Relaxed structures: Ni3In7 with Sn on 4 of 14 In sites

The cell and atoms relaxed within their starting symmetry. The learned potential PET-MAD chose the sites of any additives.

The crystal (In10Ni6Sn4), relaxed in r2SCAN:
{"group": "Fmmm", "cell": {"a": 9.223, "b": 12.904, "c": 13.121}, "sites": [["In", "8f", 0.25, 0.25, 0.25], ["In", "16m", 0, 0.1273, 0.3778], ["In", "16o", 0.1591, 0.1642, 0], ["Ni", "8g", 0.1514, 0, 0.5], ["Ni", "16m", 0, 0.1708, 0.1791], ["Sn", "16n", 0.1648, 0, 0.1603]]}
